Relaxed structures: P42/mnm TaO2(100) on P63/mmc Ru(0001)

6 cells of TaO2(100) on 13 of Ru(0001), with [01-3] along [7-5-20]; the film is strained by −1.5% and −1.7% in the plane and +2.0% along its normal. The learned potential PET-MAD placed the film on the substrate, for up to three pairs of terminations. DFT then relaxed up to 6 Å on each side of the interface, with the rest of the substrate held and the rest of the film rigid, and the same atoms of each slab alone.

The interface (60 O, 78 Ru and 30 Ta atoms), relaxed in r2SCAN+rVV10:
168
Lattice="-2.6992 9.3502 0 -6.7479 -7.0126 0 0 0 38.4" pbc="T T F"
Ru -6.747 -5.455 7.123
Ru -5.397 -3.118 7.123
Ru -6.747 -0.78 7.123
Ru -4.048 -0.78 7.123
Ru -1.349 -0.78 7.123
Ru -8.097 1.557 7.123
Ru -5.397 1.557 7.123
Ru -2.698 1.557 7.123
Ru -6.747 3.895 7.123
Ru -4.048 3.895 7.123
Ru -1.349 3.895 7.123
Ru -5.397 6.232 7.123
Ru -2.698 6.232 7.123
Ru -6.748 -3.896 9.175
Ru -4.049 -3.896 9.175
Ru -8.097 -1.558 9.175
Ru -5.398 -1.558 9.175
Ru -2.699 -1.558 9.175
Ru -6.748 0.78 9.175
Ru -4.049 0.78 9.175
Ru -1.349 0.78 9.175
Ru -8.097 3.117 9.175
Ru -5.398 3.117 9.175
Ru -2.699 3.117 9.175
Ru -4.049 5.455 9.175
Ru -2.699 7.792 9.175
Ru -6.749 -5.455 11.327
Ru -5.399 -3.118 11.327
Ru -6.749 -0.78 11.327
Ru -4.049 -0.78 11.327
Ru -1.35 -0.78 11.327
Ru -8.098 1.557 11.327
Ru -5.399 1.557 11.327
Ru -2.7 1.557 11.327
Ru -6.749 3.895 11.327
Ru -4.049 3.895 11.327
Ru -1.35 3.895 11.327
Ru -5.399 6.232 11.327
Ru -2.7 6.232 11.327
Ru -6.746 -3.889 13.486
Ru -4.05 -3.879 13.455
Ru -8.106 -1.554 13.477
Ru -5.399 -1.545 13.452
Ru -2.692 -1.543 13.486
Ru -6.745 0.789 13.452
Ru -4.05 0.81 13.47
Ru -1.355 0.785 13.462
Ru -8.098 3.121 13.463
Ru -5.395 3.137 13.477
Ru -2.695 3.127 13.488
Ru -4.042 5.455 13.479
Ru -2.71 7.794 13.471
Ru -5.369 -3.099 15.546
Ru -6.733 -0.785 15.529
Ru -8.101 1.519 15.545
Ru -6.777 -5.488 15.614
Ru -4.07 -0.762 15.573
Ru -1.343 -0.764 15.615
Ru -5.447 1.579 15.585
Ru -2.662 1.574 15.611
Ru -6.754 3.926 15.577
Ru -4.039 3.881 15.61
Ru -1.354 3.876 15.626
Ru -5.409 6.244 15.599
Ru -2.716 6.236 15.61
Ru -4.048 -3.829 17.64
Ru -8.007 -1.579 17.635
Ru -5.362 -1.463 17.647
Ru -4.074 0.966 17.617
Ru -8.108 3.021 17.629
Ru -6.688 -3.979 17.707
Ru -2.689 -1.574 17.729
Ru -6.746 0.772 17.668
Ru -1.347 0.803 17.744
Ru -5.49 3.212 17.682
Ru -4.063 5.438 17.692
Ru -2.655 7.734 17.702
Ru -2.603 3.17 17.771
O -5.594 -3.67 19.527
O -2.369 -0.386 19.535
O -7.564 -1.735 19.643
O -4.269 1.346 19.679
O -6.124 3.572 19.695
O -2.731 7.254 19.744
Ta -4.341 -0.596 19.848
Ta -5.495 -5.579 20.027
Ta -6.188 1.67 19.994
Ta -2.782 5.141 20.014
Ta -7.594 -3.683 20.093
Ta -4.636 7.083 20.082
O -3.793 -2.061 21.111
O -5.884 -0.084 21.105
O -0.47 1.509 21.109
O -7.874 1.976 21.117
O -2.572 3.427 21.179
O -4.499 5.391 21.192
O -7.264 4.591 21.701
O -6.552 -2.784 21.812
O -1.911 6.057 21.817
O -3.894 8.106 21.796
O -5.25 2.588 21.874
O -3.077 0.787 21.966
Ta -4.71 -3.003 22.631
Ta -6.856 -0.967 22.614
Ta -1.305 0.501 22.643
Ta -8.729 0.925 22.581
Ta -3.502 2.532 22.645
Ta -5.473 4.504 22.645
O -5.012 -1.19 23.646
O -2.981 -3.07 23.686
O -6.997 0.762 23.69
O -1.627 2.296 23.651
O -9.011 2.711 23.669
O -3.651 4.253 23.706
O -5.636 -3.894 24.19
O -7.655 -1.935 24.222
O -2.239 -0.362 24.243
O -6.308 3.529 24.221
O -2.943 7.031 24.191
O -4.271 1.588 24.277
Ta -7.445 -3.736 25.158
Ta -4.071 -0.23 25.158
Ta -6.096 1.718 25.158
Ta -8.12 3.666 25.158
Ta -2.722 5.224 25.158
Ta -4.746 7.172 25.158
O -3.841 -2.02 26.191
O -5.865 -0.072 26.191
O -0.467 1.486 26.191
O -7.889 1.876 26.191
O -2.491 3.434 26.191
O -4.515 5.382 26.191
O -6.565 -2.827 26.709
O -3.191 0.68 26.709
O -5.215 2.628 26.709
O -7.24 4.576 26.709
O -1.841 6.134 26.709
O -3.866 8.082 26.709
Ta -4.733 -2.945 27.665
Ta -6.757 -0.997 27.665
Ta -1.359 0.561 27.665
Ta -8.781 0.951 27.665
Ta -3.383 2.509 27.665
Ta -5.407 4.457 27.665
O -4.91 -1.103 28.668
O -6.934 0.845 28.668
O -1.536 2.403 28.668
O -8.958 2.793 28.668
O -3.56 4.351 28.668
O -5.585 6.299 28.668
O -5.472 -3.722 29.404
O -7.497 -1.774 29.404
O -2.098 -0.216 29.404
O -4.123 1.732 29.404
O -6.147 3.68 29.404
O -2.773 7.186 29.404
Ta -7.394 -3.693 30.071
Ta -4.02 -0.187 30.071
Ta -6.044 1.761 30.071
Ta -8.069 3.709 30.071
Ta -2.67 5.267 30.071
Ta -4.695 7.215 30.071
O -6.693 -4.989 31.329
O -3.319 -1.483 31.329
O -5.343 0.465 31.329
O -7.368 2.413 31.329
O -1.969 3.971 31.329
O -3.994 5.919 31.329

The strained slab of P42/mnm TaO2(100) alone (60 O and 30 Ta atoms), relaxed in r2SCAN+rVV10:
90
Lattice="-2.6992 9.3502 0 -6.7479 -7.0126 0 0 0 25.6" pbc="T T F"
O -4.876 0.736 6.551
O -1.655 4.318 6.556
O -5.922 -4.277 6.847
O -2.667 -0.81 6.777
O -3.245 6.506 6.82
O -6.574 3.119 6.853
Ta -4.696 7.142 7.811
Ta -7.549 -3.788 7.858
Ta -6.027 1.5 7.854
Ta -7.987 3.69 7.934
Ta -4.128 -0.296 8.055
Ta -2.701 5.04 8.052
O -3.878 -2.259 8.623
O -6.099 -0.306 8.638
O -0.475 1.309 8.581
O -7.962 1.755 8.576
O -4.665 5.239 8.605
O -2.588 3.077 8.665
O -3.846 8.014 9.235
O -6.571 -2.922 9.27
O -5.213 2.517 9.275
O -3.137 0.598 9.376
O -7.191 4.531 9.392
O -1.829 6.079 9.361
Ta -4.775 -2.939 10.339
Ta -1.245 0.444 10.329
Ta -8.799 0.951 10.322
Ta -5.296 4.321 10.33
Ta -6.68 -1.152 10.366
Ta -3.447 2.49 10.372
O -6.924 0.752 11.242
O -1.529 2.308 11.249
O -4.863 -1.143 11.299
O -8.883 2.764 11.26
O -3.512 4.303 11.311
O -5.592 6.193 11.255
O -5.555 -3.934 11.842
O -2.17 -0.438 11.825
O -6.256 3.498 11.843
O -2.893 7.009 11.82
O -7.629 -1.96 11.852
O -4.197 1.5 11.865
Ta -7.392 -3.788 12.836
Ta -4.018 -0.282 12.836
Ta -6.042 1.666 12.836
Ta -8.067 3.614 12.836
Ta -2.668 5.172 12.836
Ta -4.693 7.12 12.836
O -3.787 -2.072 13.869
O -5.812 -0.124 13.869
O -0.413 1.434 13.869
O -7.836 1.824 13.869
O -2.438 3.382 13.869
O -4.462 5.33 13.869
O -6.512 -2.878 14.387
O -3.138 0.628 14.387
O -5.162 2.576 14.387
O -7.186 4.524 14.387
O -1.788 6.082 14.387
O -3.813 8.03 14.387
Ta -4.679 -2.997 15.343
Ta -6.704 -1.049 15.343
Ta -1.306 0.51 15.343
Ta -8.728 0.899 15.343
Ta -3.33 2.458 15.343
Ta -5.354 4.405 15.343
O -4.857 -1.155 16.346
O -6.881 0.793 16.346
O -1.483 2.351 16.346
O -8.905 2.741 16.346
O -3.507 4.299 16.346
O -5.531 6.247 16.346
O -5.419 -3.774 17.083
O -7.443 -1.826 17.083
O -2.045 -0.268 17.083
O -4.069 1.68 17.083
O -6.094 3.628 17.083
O -2.72 7.134 17.083
Ta -7.341 -3.745 17.749
Ta -3.967 -0.239 17.749
Ta -5.991 1.709 17.749
Ta -8.016 3.657 17.749
Ta -2.617 5.215 17.749
Ta -4.642 7.163 17.749
O -6.64 -5.041 19.007
O -3.266 -1.535 19.007
O -5.29 0.413 19.007
O -7.314 2.361 19.007
O -1.916 3.919 19.007
O -3.94 5.867 19.007
